Relaxed surfaces of NiS2O7 (P21)

Miller indices refer to the conventional cell with roughly a = 4.8 Å, b = 8.2 Å, c = 7.0 Å, beta = 108.5°. A slab's termination, or an adsorbate's site, needn't be the most stable one. Unless it was free, the lattice is the bulk crystal's, which may come from another functional.

A (001) slab (4 Ni, 28 O and 8 S atoms), relaxed in r2SCAN:
40
Lattice="4.814 0 0 0 8.0607 0 0 0 28.3342" pbc="T T F"
O 2.068 4.438 6.969
S 1.93 3.713 8.171
O 2.743 2.5 8.312
O 0.554 3.499 8.619
O 2.585 4.791 9.288
Ni 4.263 2.104 9.521
O 3.236 0.49 10.203
O 1.084 1.573 10.522
S 2.911 4.54 10.829
S 1.952 0.477 10.884
O 1.328 7.233 10.861
O 3.558 3.237 10.958
O 3.786 5.66 11.106
O 1.661 4.545 11.57
Ni 0.542 6.045 12.325
O 2.24 0.85 12.437
O 4.258 7.615 13.064
S 2.91 7.88 13.525
O 4.577 4.676 13.634
O 2.051 6.712 13.572
O 2.896 0.648 14.701
O 0.606 2.681 14.764
S 4.563 3.85 14.811
O 3.214 3.586 15.273
O 0.42 4.881 15.898
Ni 2.117 2.015 16.01
O 0.998 0.515 16.765
O 3.687 1.631 17.23
O 3.915 7.269 17.378
S 4.562 0.511 17.506
O 1.331 3.204 17.475
S 0.708 4.509 17.451
O 1.576 5.604 17.813
O 4.237 4.522 18.131
Ni 3.21 6.135 18.814
O 0.075 0.763 19.047
O 2.106 7.531 19.718
O 4.73 6.532 20.023
S 0.729 7.745 20.164
O 0.591 0.41 21.366

A (001) slab with H2O added as an adsorbate (2 H, 8 Ni, 57 O and 16 S atoms), relaxed in r2SCAN with the first 66 atoms held:
83
Lattice="4.814 8.0607 0 -4.814 8.0607 0 0 0 28.3342" pbc="T T F"
O 2.068 4.438 5.719
O 2.068 12.498 5.719
S 1.93 3.713 6.921
S 1.93 11.773 6.921
O -2.071 10.561 7.062
O 2.743 10.561 7.062
O 0.554 3.499 7.369
O 0.554 11.56 7.369
O -2.229 4.791 8.038
O 2.585 4.791 8.038
Ni -0.551 2.104 8.271
Ni -0.551 10.164 8.271
O -1.578 8.551 8.953
O 3.236 8.551 8.953
O -3.73 9.634 9.272
O 1.084 9.634 9.272
S -1.903 4.54 9.579
O -3.486 7.233 9.611
O 1.328 7.233 9.611
S -2.862 8.538 9.634
S 1.952 8.538 9.634
S -1.903 12.6 9.579
O -1.256 3.237 9.708
O -1.256 11.297 9.708
O -1.028 5.66 9.856
O -1.028 13.72 9.856
O 1.661 4.545 10.32
O 1.661 12.605 10.32
Ni 0.542 6.045 11.075
Ni 0.542 14.105 11.075
O -2.574 8.911 11.187
O 2.24 8.911 11.187
O -0.556 7.615 11.814
O 4.258 7.615 11.814
O -2.763 6.712 12.322
O 2.051 6.712 12.322
S -1.904 7.88 12.275
S 2.91 7.88 12.275
O -0.236 4.676 12.384
O -0.236 12.737 12.384
O 0.606 2.681 13.514
O -1.918 8.708 13.451
O 2.896 8.708 13.451
O 0.606 10.741 13.514
S -0.251 3.85 13.561
S -0.251 11.911 13.561
O -1.6 3.586 14.023
O -1.6 11.647 14.023
O 0.42 4.881 14.648
O 0.42 12.941 14.648
Ni -2.697 10.076 14.76
Ni 2.117 10.076 14.76
O -3.816 8.576 15.515
O 0.998 8.576 15.515
O -1.127 9.692 15.98
O 3.687 9.692 15.98
O -0.898 7.269 16.128
O 3.915 7.269 16.128
O 1.331 3.204 16.225
S 0.708 4.509 16.201
O 1.331 11.264 16.225
S 0.708 12.569 16.201
S -0.252 0.511 16.256
S -0.252 8.571 16.256
O -3.238 5.604 16.563
O 1.576 5.604 16.563
O -0.569 4.511 16.888
O -0.576 12.576 16.892
Ni 3.218 6.139 17.56
Ni -1.615 6.092 17.664
O 0.048 0.77 17.806
O 0.092 8.848 17.796
O 2.154 7.581 18.425
O -2.706 7.609 18.46
O -0.021 6.58 18.809
O -0.044 14.594 18.78
S -4.079 7.78 18.914
S 0.782 7.793 18.901
H -2.033 3.886 19.029
O -2.254 4.818 19.143
H 1.616 12.925 19.343
O -4.253 8.494 20.121
O 0.689 8.551 20.091

A (001) slab with NH3 added as an adsorbate (3 H, 1 N, 8 Ni, 56 O and 16 S atoms), relaxed in r2SCAN with the first 66 atoms held:
84
Lattice="4.814 8.0607 0 -4.814 8.0607 0 0 0 28.3342" pbc="T T F"
O 2.068 4.438 5.719
O 2.068 12.498 5.719
S 1.93 3.713 6.921
S 1.93 11.773 6.921
O -2.071 10.561 7.062
O 2.743 10.561 7.062
O 0.554 3.499 7.369
O 0.554 11.56 7.369
O -2.229 4.791 8.038
O 2.585 4.791 8.038
Ni -0.551 2.104 8.271
Ni -0.551 10.164 8.271
O -1.578 8.551 8.953
O 3.236 8.551 8.953
O -3.73 9.634 9.272
O 1.084 9.634 9.272
S -1.903 4.54 9.579
O -3.486 7.233 9.611
O 1.328 7.233 9.611
S -2.862 8.538 9.634
S 1.952 8.538 9.634
S -1.903 12.6 9.579
O -1.256 3.237 9.708
O -1.256 11.297 9.708
O -1.028 5.66 9.856
O -1.028 13.72 9.856
O 1.661 4.545 10.32
O 1.661 12.605 10.32
Ni 0.542 6.045 11.075
Ni 0.542 14.105 11.075
O -2.574 8.911 11.187
O 2.24 8.911 11.187
O -0.556 7.615 11.814
O 4.258 7.615 11.814
O -2.763 6.712 12.322
O 2.051 6.712 12.322
S -1.904 7.88 12.275
S 2.91 7.88 12.275
O -0.236 4.676 12.384
O -0.236 12.737 12.384
O 0.606 2.681 13.514
O -1.918 8.708 13.451
O 2.896 8.708 13.451
O 0.606 10.741 13.514
S -0.251 3.85 13.561
S -0.251 11.911 13.561
O -1.6 3.586 14.023
O -1.6 11.647 14.023
O 0.42 4.881 14.648
O 0.42 12.941 14.648
Ni -2.697 10.076 14.76
Ni 2.117 10.076 14.76
O -3.816 8.576 15.515
O 0.998 8.576 15.515
O -1.127 9.692 15.98
O 3.687 9.692 15.98
O -0.898 7.269 16.128
O 3.915 7.269 16.128
O 1.331 3.204 16.225
S 0.708 4.509 16.201
O 1.331 11.264 16.225
S 0.708 12.569 16.201
S -0.252 0.511 16.256
S -0.252 8.571 16.256
O -3.238 5.604 16.563
O 1.576 5.604 16.563
O -0.567 4.51 16.886
O -0.577 12.575 16.891
Ni 3.217 6.139 17.555
Ni -1.624 6.072 17.698
O 0.048 0.779 17.805
O 0.09 8.856 17.802
O 2.157 7.597 18.408
O -2.715 7.62 18.474
O -0.012 6.599 18.836
O -0.063 14.612 18.782
H -2.006 3.822 18.934
S -4.092 7.791 18.916
S 0.793 7.816 18.899
N -2.199 4.788 19.183
H 1.626 12.919 19.403
H -1.682 4.989 20.033
O -4.27 8.504 20.125
O 0.717 8.575 20.091

A (001) slab (8 Ni, 56 O and 16 S atoms), relaxed in HSE06+D4 with the first 66 atoms held:
80
Lattice="4.814 8.0607 0 -4.814 8.0607 0 0 0 28.3342" pbc="T T F"
O 2.068 4.438 5.719
O 2.068 12.498 5.719
S 1.93 3.713 6.921
S 1.93 11.773 6.921
O -2.071 10.561 7.062
O 2.743 10.561 7.062
O 0.554 3.499 7.369
O 0.554 11.56 7.369
O -2.229 4.791 8.038
O 2.585 4.791 8.038
Ni -0.551 2.104 8.271
Ni -0.551 10.164 8.271
O -1.578 8.551 8.953
O 3.236 8.551 8.953
O -3.73 9.634 9.272
O 1.084 9.634 9.272
S -1.903 4.54 9.579
O -3.486 7.233 9.611
O 1.328 7.233 9.611
S -2.862 8.538 9.634
S 1.952 8.538 9.634
S -1.903 12.6 9.579
O -1.256 3.237 9.708
O -1.256 11.297 9.708
O -1.028 5.66 9.856
O -1.028 13.72 9.856
O 1.661 4.545 10.32
O 1.661 12.605 10.32
Ni 0.542 6.045 11.075
Ni 0.542 14.105 11.075
O -2.574 8.911 11.187
O 2.24 8.911 11.187
O -0.556 7.615 11.814
O 4.258 7.615 11.814
O -2.763 6.712 12.322
O 2.051 6.712 12.322
S -1.904 7.88 12.275
S 2.91 7.88 12.275
O -0.236 4.676 12.384
O -0.236 12.737 12.384
O 0.606 2.681 13.514
O -1.918 8.708 13.451
O 2.896 8.708 13.451
O 0.606 10.741 13.514
S -0.251 3.85 13.561
S -0.251 11.911 13.561
O -1.6 3.586 14.023
O -1.6 11.647 14.023
O 0.42 4.881 14.648
O 0.42 12.941 14.648
Ni -2.697 10.076 14.76
Ni 2.117 10.076 14.76
O -3.816 8.576 15.515
O 0.998 8.576 15.515
O -1.127 9.692 15.98
O 3.687 9.692 15.98
O -0.898 7.269 16.128
O 3.915 7.269 16.128
O 1.331 3.204 16.225
S 0.708 4.509 16.201
O 1.331 11.264 16.225
S 0.708 12.569 16.201
S -0.252 0.511 16.256
S -0.252 8.571 16.256
O -3.238 5.604 16.563
O 1.576 5.604 16.563
O -0.568 4.523 16.878
O -0.568 12.583 16.878
Ni -1.608 6.138 17.564
Ni 3.206 6.138 17.564
O 0.077 0.757 17.784
O 0.077 8.818 17.784
O -2.726 7.539 18.453
O 2.088 7.539 18.453
O -0.088 6.557 18.772
O -0.088 14.617 18.772
S -4.092 7.762 18.898
S 0.722 7.762 18.898
O -4.225 8.494 20.089
O 0.589 8.494 20.089

A (001) slab with H2O added as an adsorbate (2 H, 8 Ni, 57 O and 16 S atoms), relaxed in HSE06+D4 with the first 66 atoms held:
83
Lattice="4.814 8.0607 0 -4.814 8.0607 0 0 0 28.3342" pbc="T T F"
O 2.068 4.438 5.719
O 2.068 12.498 5.719
S 1.93 3.713 6.921
S 1.93 11.773 6.921
O -2.071 10.561 7.062
O 2.743 10.561 7.062
O 0.554 3.499 7.369
O 0.554 11.56 7.369
O -2.229 4.791 8.038
O 2.585 4.791 8.038
Ni -0.551 2.104 8.271
Ni -0.551 10.164 8.271
O -1.578 8.551 8.953
O 3.236 8.551 8.953
O -3.73 9.634 9.272
O 1.084 9.634 9.272
S -1.903 4.54 9.579
O -3.486 7.233 9.611
O 1.328 7.233 9.611
S -2.862 8.538 9.634
S 1.952 8.538 9.634
S -1.903 12.6 9.579
O -1.256 3.237 9.708
O -1.256 11.297 9.708
O -1.028 5.66 9.856
O -1.028 13.72 9.856
O 1.661 4.545 10.32
O 1.661 12.605 10.32
Ni 0.542 6.045 11.075
Ni 0.542 14.105 11.075
O -2.574 8.911 11.187
O 2.24 8.911 11.187
O -0.556 7.615 11.814
O 4.258 7.615 11.814
O -2.763 6.712 12.322
O 2.051 6.712 12.322
S -1.904 7.88 12.275
S 2.91 7.88 12.275
O -0.236 4.676 12.384
O -0.236 12.737 12.384
O 0.606 2.681 13.514
O -1.918 8.708 13.451
O 2.896 8.708 13.451
O 0.606 10.741 13.514
S -0.251 3.85 13.561
S -0.251 11.911 13.561
O -1.6 3.586 14.023
O -1.6 11.647 14.023
O 0.42 4.881 14.648
O 0.42 12.941 14.648
Ni -2.697 10.076 14.76
Ni 2.117 10.076 14.76
O -3.816 8.576 15.515
O 0.998 8.576 15.515
O -1.127 9.692 15.98
O 3.687 9.692 15.98
O -0.898 7.269 16.128
O 3.915 7.269 16.128
O 1.331 3.204 16.225
S 0.708 4.509 16.201
O 1.331 11.264 16.225
S 0.708 12.569 16.201
S -0.252 0.511 16.256
S -0.252 8.571 16.256
O -3.238 5.604 16.563
O 1.576 5.604 16.563
O -0.56 4.512 16.884
O -0.567 12.577 16.888
Ni 3.214 6.142 17.558
Ni -1.618 6.092 17.665
O 0.051 0.766 17.791
O 0.095 8.843 17.781
O -2.722 7.619 18.446
O 2.138 7.59 18.412
O -0.024 6.604 18.805
O -0.047 14.618 18.777
S -4.086 7.798 18.897
S 0.776 7.811 18.884
H -2.021 3.876 19.061
O -2.249 4.806 19.148
H 1.638 12.916 19.401
O -4.256 8.517 20.094
O 0.686 8.573 20.065

A (001) slab with NH3 added as an adsorbate (3 H, 1 N, 8 Ni, 56 O and 16 S atoms), relaxed in HSE06+D4 with the first 66 atoms held:
84
Lattice="4.814 8.0607 0 -4.814 8.0607 0 0 0 28.3342" pbc="T T F"
O 2.068 4.438 5.719
O 2.068 12.498 5.719
S 1.93 3.713 6.921
S 1.93 11.773 6.921
O -2.071 10.561 7.062
O 2.743 10.561 7.062
O 0.554 3.499 7.369
O 0.554 11.56 7.369
O -2.229 4.791 8.038
O 2.585 4.791 8.038
Ni -0.551 2.104 8.271
Ni -0.551 10.164 8.271
O -1.578 8.551 8.953
O 3.236 8.551 8.953
O -3.73 9.634 9.272
O 1.084 9.634 9.272
S -1.903 4.54 9.579
O -3.486 7.233 9.611
O 1.328 7.233 9.611
S -2.862 8.538 9.634
S 1.952 8.538 9.634
S -1.903 12.6 9.579
O -1.256 3.237 9.708
O -1.256 11.297 9.708
O -1.028 5.66 9.856
O -1.028 13.72 9.856
O 1.661 4.545 10.32
O 1.661 12.605 10.32
Ni 0.542 6.045 11.075
Ni 0.542 14.105 11.075
O -2.574 8.911 11.187
O 2.24 8.911 11.187
O -0.556 7.615 11.814
O 4.258 7.615 11.814
O -2.763 6.712 12.322
O 2.051 6.712 12.322
S -1.904 7.88 12.275
S 2.91 7.88 12.275
O -0.236 4.676 12.384
O -0.236 12.737 12.384
O 0.606 2.681 13.514
O -1.918 8.708 13.451
O 2.896 8.708 13.451
O 0.606 10.741 13.514
S -0.251 3.85 13.561
S -0.251 11.911 13.561
O -1.6 3.586 14.023
O -1.6 11.647 14.023
O 0.42 4.881 14.648
O 0.42 12.941 14.648
Ni -2.697 10.076 14.76
Ni 2.117 10.076 14.76
O -3.816 8.576 15.515
O 0.998 8.576 15.515
O -1.127 9.692 15.98
O 3.687 9.692 15.98
O -0.898 7.269 16.128
O 3.915 7.269 16.128
O 1.331 3.204 16.225
S 0.708 4.509 16.201
O 1.331 11.264 16.225
S 0.708 12.569 16.201
S -0.252 0.511 16.256
S -0.252 8.571 16.256
O -3.238 5.604 16.563
O 1.576 5.604 16.563
O -0.558 4.512 16.882
O -0.567 12.576 16.889
Ni 3.213 6.143 17.553
Ni -1.63 6.074 17.7
O 0.05 0.772 17.79
O 0.094 8.848 17.785
O 2.139 7.602 18.399
O -2.733 7.629 18.464
O -0.018 6.627 18.839
O -0.067 14.636 18.783
H -2.028 3.812 18.913
S -4.1 7.81 18.901
S 0.786 7.836 18.885
N -2.191 4.775 19.184
H 1.645 12.922 19.439
H -1.643 4.949 20.019
O -4.276 8.531 20.099
O 0.712 8.606 20.063
